Relaxed structures: Pm-3m LaSn3(100) on Fm-3m TiN(100)

2 cells of LaSn3(100) on 5 of TiN(100), with [01-1] along [01-3]; the film is strained by −1.0% and −1.0% in the plane and +1.3% along its normal. The learned potential PET-MAD placed the film on the substrate, for up to three pairs of terminations. DFT then relaxed up to 6 Å on each side of the interface, with the rest of the substrate held and the rest of the film rigid, and the same atoms of each slab alone.

The interface (6 La, 30 N, 18 Sn and 30 Ti atoms), relaxed in r2SCAN+rVV10:
84
Lattice="2.9929 5.9858 0 -5.9858 2.9929 0 0 0 40.32" pbc="T T F"
N -5.984 2.993 7.38
N -2.991 2.993 7.38
N 0.001 2.993 7.38
N -2.991 5.985 7.38
N 0.001 5.985 7.38
Ti -1.496 1.494 7.563
Ti -4.489 4.487 7.563
Ti -1.496 4.487 7.563
Ti 1.497 4.487 7.563
Ti -1.496 7.48 7.563
N -1.497 1.495 9.543
N -4.49 4.488 9.543
N -1.497 4.488 9.543
N 1.496 4.488 9.543
N -1.497 7.481 9.543
Ti -2.995 2.991 9.564
Ti -0.002 2.991 9.564
Ti -2.995 5.984 9.564
Ti -0.002 5.984 9.564
Ti 2.991 5.984 9.564
Ti -1.499 1.496 11.644
Ti -4.492 4.489 11.644
Ti -1.499 4.489 11.644
Ti 1.494 4.489 11.644
Ti -1.499 7.482 11.644
N -2.993 2.992 11.673
N 0 2.992 11.673
N -2.993 5.984 11.673
N 0 5.985 11.673
N 2.992 5.984 11.673
N -1.5 1.5 13.747
N -4.496 4.494 13.741
Ti -2.997 2.99 13.79
Ti -0.007 3.009 13.793
N -1.503 4.493 13.758
N 1.491 4.491 13.756
Ti -2.989 5.988 13.796
Ti -0.006 5.989 13.787
Ti 2.979 5.987 13.789
N -1.502 7.486 13.75
Ti -4.499 4.504 15.839
N -0.012 0.013 15.873
Ti -1.526 1.512 15.866
N -3.007 3 15.884
N -0.007 3.006 15.884
Ti -1.492 4.49 15.889
Ti 1.496 4.514 15.887
N -3 5.992 15.891
N -0.009 5.99 15.927
Ti -1.514 7.47 15.871
Ti -0.039 0.078 17.866
Ti -3.07 2.947 17.879
Ti 0.024 3.04 17.893
N -4.507 4.508 17.909
Ti -2.961 5.943 17.898
N -1.515 1.535 18.007
Ti -0.001 6.004 18
N -1.539 7.492 18.028
N -1.506 4.461 18.098
N 1.528 4.516 18.084
Sn -4.679 4.604 20.312
La -3.313 7.653 20.745
La -1.61 3.432 20.787
Sn -0.169 6.41 21.101
Sn -0.89 1.084 23.114
Sn -3.955 2.64 23.115
Sn 0.533 4.119 23.189
Sn -2.406 5.608 23.18
La -1.683 3.349 25.593
Sn -4.676 4.845 25.593
Sn -0.186 6.342 25.593
La -3.179 7.838 25.593
Sn -0.935 1.104 28.015
Sn -3.927 2.6 28.015
Sn 0.562 4.097 28.015
Sn -2.431 5.593 28.015
La -1.682 3.35 30.285
La -3.178 7.84 30.285
Sn -4.67 4.847 30.841
Sn -0.181 6.344 30.841
Sn -0.93 1.113 32.975
Sn -3.918 2.599 32.978
Sn 0.571 4.096 32.978
Sn -2.426 5.602 32.975

The strained slab of Pm-3m LaSn3(100) alone (6 La and 18 Sn atoms), relaxed in r2SCAN+rVV10:
24
Lattice="2.9929 5.9858 0 -5.9858 2.9929 0 0 0 25.6" pbc="T T F"
Sn -4.784 4.98 6.637
Sn -0.294 6.476 6.637
La -1.791 3.483 6.821
La -3.287 7.973 6.821
Sn -1.039 1.24 9.042
Sn -4.034 2.735 9.042
Sn 0.456 4.232 9.042
Sn -2.536 5.729 9.042
La -1.789 3.484 11.435
Sn -4.781 4.98 11.435
Sn -0.292 6.476 11.435
La -3.285 7.973 11.435
Sn -1.04 1.239 13.858
Sn -4.033 2.735 13.858
Sn 0.456 4.232 13.858
Sn -2.537 5.728 13.858
La -1.788 3.485 16.128
La -3.284 7.974 16.128
Sn -4.776 4.982 16.683
Sn -0.286 6.478 16.683
Sn -1.036 1.248 18.818
Sn -4.024 2.734 18.82
Sn 0.465 4.231 18.82
Sn -2.532 5.737 18.818

The interface (6 La, 30 N, 18 Sn and 30 Ti atoms), relaxed in r2SCAN+rVV10:
84
Lattice="2.9929 5.9858 0 -5.9858 2.9929 0 0 0 40.32" pbc="T T F"
N -5.984 2.993 7.454
N -2.991 2.993 7.454
N 0.001 2.993 7.454
N -2.991 5.985 7.454
N 0.001 5.985 7.454
Ti -1.496 1.494 7.636
Ti -4.489 4.487 7.636
Ti -1.496 4.487 7.636
Ti 1.497 4.487 7.636
Ti -1.496 7.48 7.636
N -1.497 1.495 9.617
Ti -2.995 2.991 9.637
Ti -0.002 2.991 9.637
N -4.49 4.488 9.617
N -1.497 4.488 9.617
N 1.496 4.488 9.617
Ti -2.995 5.984 9.637
Ti -0.002 5.984 9.637
Ti 2.991 5.984 9.637
N -1.497 7.481 9.617
Ti -1.499 1.496 11.717
N -2.993 2.992 11.747
N 0 2.992 11.747
Ti -4.492 4.489 11.717
Ti -1.499 4.489 11.717
Ti 1.494 4.489 11.717
N -2.993 5.984 11.747
N 0 5.985 11.747
N 2.992 5.984 11.747
Ti -1.499 7.482 11.717
N -1.499 1.496 13.823
N -4.491 4.489 13.825
N -1.497 4.489 13.823
N 1.495 4.49 13.823
N -1.499 7.481 13.823
Ti 0.001 0.001 13.858
Ti -2.996 2.995 13.858
Ti 0 2.989 13.858
Ti -2.998 5.984 13.858
Ti -0.002 5.986 13.868
Ti -1.484 1.505 15.946
Ti -1.512 4.48 15.946
Ti 1.504 4.475 15.946
Ti -1.507 7.496 15.946
N -2.996 2.988 15.981
N 0 2.996 15.981
Ti -4.491 4.489 15.952
N -2.99 5.983 15.981
N -0.001 5.985 15.989
N 2.987 5.987 15.981
N -1.507 1.502 18.037
Ti -2.995 2.99 18.046
Ti 0 2.994 18.046
N -4.49 4.489 18.048
N -1.489 4.482 18.037
N 1.501 4.498 18.038
Ti -2.992 5.984 18.047
Ti -0.002 5.985 17.981
Ti 2.99 5.987 18.046
N -1.504 7.473 18.037
Sn -0.505 0.467 20.968
Sn -3.455 2.483 20.968
Sn 0.468 3.501 20.968
Sn -2.48 5.525 20.968
Sn -1.492 2.993 23.422
La 0.004 5.986 23.35
Sn -2.987 7.485 23.422
La -4.484 4.492 23.558
Sn -0.743 0.75 25.828
Sn -3.736 2.246 25.828
Sn 0.754 3.743 25.828
Sn -2.239 5.239 25.828
Sn -1.491 2.995 28.25
La -4.484 4.491 28.25
La 0.005 5.987 28.25
Sn -2.988 7.484 28.25
Sn -0.747 0.755 30.605
Sn -3.736 2.252 30.603
Sn 0.753 3.749 30.603
Sn -2.244 5.244 30.605
Sn -1.5 2.994 32.903
La -4.494 4.493 32.888
La -0.005 5.99 32.888
Sn -2.997 7.483 32.903

The strained slab of Pm-3m LaSn3(100) alone (6 La and 18 Sn atoms), relaxed in r2SCAN+rVV10:
24
Lattice="2.9929 5.9858 0 -5.9858 2.9929 0 0 0 25.6" pbc="T T F"
Sn -0.741 0.777 6.761
Sn -3.712 2.26 6.761
Sn 0.734 3.736 6.761
Sn -2.214 5.222 6.761
Sn -1.486 2.996 8.936
Sn -2.982 7.486 8.916
La -4.478 4.494 9.462
La 0.012 5.99 9.462
Sn -0.738 0.75 11.75
Sn -3.731 2.247 11.75
Sn 0.759 3.743 11.75
Sn -2.234 5.24 11.75
Sn -1.486 2.995 14.172
La -4.479 4.492 14.172
La 0.01 5.988 14.172
Sn -2.983 7.485 14.172
Sn -0.742 0.756 16.527
Sn -3.731 2.253 16.525
Sn 0.758 3.749 16.525
Sn -2.239 5.245 16.527
Sn -1.495 2.995 18.825
La -4.489 4.494 18.81
La 0 5.991 18.81
Sn -2.992 7.484 18.825
